Relaxed structures: FrCdCl3

In FrCdCl3, a fraction x of the Cl atoms was replaced by I. Every composition used one cell of 5 atoms with 3 of these sites, and the atoms and the lattice relaxed.

FrCdCl3 (Pm-3m), relaxed in HSE06 (our DFT code):
{"group": "Pm-3m", "cell": {"a": 5.31}, "sites": [["Cd", "1b", 0.5, 0.5, 0.5], ["Cl", "3c", 0, 0.5, 0.5], ["Fr", "1a", 0, 0, 0]]}

FrCdCl3 (Pm-3m), relaxed in LDA+SOC (our DFT code):
{"group": "Pm-3m", "cell": {"a": 5.136}, "sites": [["Cd", "1b", 0.5, 0.5, 0.5], ["Cl", "3c", 0, 0.5, 0.5], ["Fr", "1a", 0, 0, 0]]}

FrCdCl3 (Pm-3m), relaxed in optPBE-vdW (VASP):
{"group": "Pm-3m", "cell": {"a": 5.339}, "sites": [["Cd", "1b", 0.5, 0.5, 0.5], ["Cl", "3c", 0, 0.5, 0.5], ["Fr", "1a", 0, 0, 0]]}

FrCdCl3 (Pm-3m), relaxed in LAK (VASP):
{"group": "Pm-3m", "cell": {"a": 5.322}, "sites": [["Cd", "1b", 0.5, 0.5, 0.5], ["Cl", "3c", 0, 0.5, 0.5], ["Fr", "1a", 0, 0, 0]]}

FrCdICl2 (P4/mmm), relaxed in PBEsol (VASP):
{"group": "P4/mmm", "cell": {"a": 5.33, "c": 5.78}, "sites": [["Cd", "1d", 0.5, 0.5, 0.5], ["Cl", "2e", 0, 0.5, 0.5], ["Fr", "1a", 0, 0, 0], ["I", "1c", 0.5, 0.5, 0]]}

FrCdICl2 (P4/mmm), relaxed in r2SCAN (our DFT code):
{"group": "P4/mmm", "cell": {"a": 5.397, "c": 5.854}, "sites": [["Cd", "1d", 0.5, 0.5, 0.5], ["Cl", "2e", 0, 0.5, 0.5], ["Fr", "1a", 0, 0, 0], ["I", "1c", 0.5, 0.5, 0]]}

FrCdICl2 (P4/mmm), relaxed in LDA+SOC (our DFT code):
{"group": "P4/mmm", "cell": {"a": 5.24, "c": 5.679}, "sites": [["Cd", "1d", 0.5, 0.5, 0.5], ["Cl", "2e", 0, 0.5, 0.5], ["Fr", "1a", 0, 0, 0], ["I", "1c", 0.5, 0.5, 0]]}

FrCdICl2 (P4/mmm), relaxed in optPBE-vdW (VASP):
{"group": "P4/mmm", "cell": {"a": 5.453, "c": 5.9}, "sites": [["Cd", "1d", 0.5, 0.5, 0.5], ["Cl", "2e", 0, 0.5, 0.5], ["Fr", "1a", 0, 0, 0], ["I", "1c", 0.5, 0.5, 0]]}

FrCdICl2 (P4/mmm), relaxed in LAK (VASP):
{"group": "P4/mmm", "cell": {"a": 5.445, "c": 5.924}, "sites": [["Cd", "1d", 0.5, 0.5, 0.5], ["Cl", "2e", 0, 0.5, 0.5], ["Fr", "1a", 0, 0, 0], ["I", "1c", 0.5, 0.5, 0]]}

FrCdI2Cl (P4/mmm), relaxed in PBEsol (VASP):
{"group": "P4/mmm", "cell": {"a": 5.922, "c": 5.252}, "sites": [["Cd", "1d", 0.5, 0.5, 0.5], ["Cl", "1c", 0.5, 0.5, 0], ["Fr", "1a", 0, 0, 0], ["I", "2e", 0, 0.5, 0.5]]}

FrCdI2Cl (P4/mmm), relaxed in r2SCAN (our DFT code):
{"group": "P4/mmm", "cell": {"a": 6.026, "c": 5.296}, "sites": [["Cd", "1d", 0.5, 0.5, 0.5], ["Cl", "1c", 0.5, 0.5, 0], ["Fr", "1a", 0, 0, 0], ["I", "2e", 0, 0.5, 0.5]]}

FrCdI2Cl (P4/mmm), relaxed in LDA+SOC (our DFT code):
{"group": "P4/mmm", "cell": {"a": 5.828, "c": 5.161}, "sites": [["Cd", "1d", 0.5, 0.5, 0.5], ["Cl", "1c", 0.5, 0.5, 0], ["Fr", "1a", 0, 0, 0], ["I", "2e", 0, 0.5, 0.5]]}

FrCdI2Cl (P4/mmm), relaxed in optPBE-vdW (VASP):
{"group": "P4/mmm", "cell": {"a": 6.067, "c": 5.371}, "sites": [["Cd", "1d", 0.5, 0.5, 0.5], ["Cl", "1c", 0.5, 0.5, 0], ["Fr", "1a", 0, 0, 0], ["I", "2e", 0, 0.5, 0.5]]}

FrCdI3 (Pm-3m), relaxed in PBEsol (VASP):
{"group": "Pm-3m", "cell": {"a": 5.904}, "sites": [["Cd", "1b", 0.5, 0.5, 0.5], ["Fr", "1a", 0, 0, 0], ["I", "3c", 0, 0.5, 0.5]]}

FrCdI3 (Pm-3m), relaxed in r2SCAN (our DFT code):
{"group": "Pm-3m", "cell": {"a": 5.997}, "sites": [["Cd", "1b", 0.5, 0.5, 0.5], ["Fr", "1a", 0, 0, 0], ["I", "3c", 0, 0.5, 0.5]]}

FrCdI3 (Pm-3m), relaxed in LDA+SOC (our DFT code):
{"group": "Pm-3m", "cell": {"a": 5.811}, "sites": [["Cd", "1b", 0.5, 0.5, 0.5], ["Fr", "1a", 0, 0, 0], ["I", "3c", 0, 0.5, 0.5]]}

FrCdI3 (Pm-3m), relaxed in optPBE-vdW (VASP):
{"group": "Pm-3m", "cell": {"a": 6.052}, "sites": [["Cd", "1b", 0.5, 0.5, 0.5], ["Fr", "1a", 0, 0, 0], ["I", "3c", 0, 0.5, 0.5]]}

FrCdI3 (Pm-3m), relaxed in LAK (VASP):
{"group": "Pm-3m", "cell": {"a": 6.079}, "sites": [["Cd", "1b", 0.5, 0.5, 0.5], ["Fr", "1a", 0, 0, 0], ["I", "3c", 0, 0.5, 0.5]]}
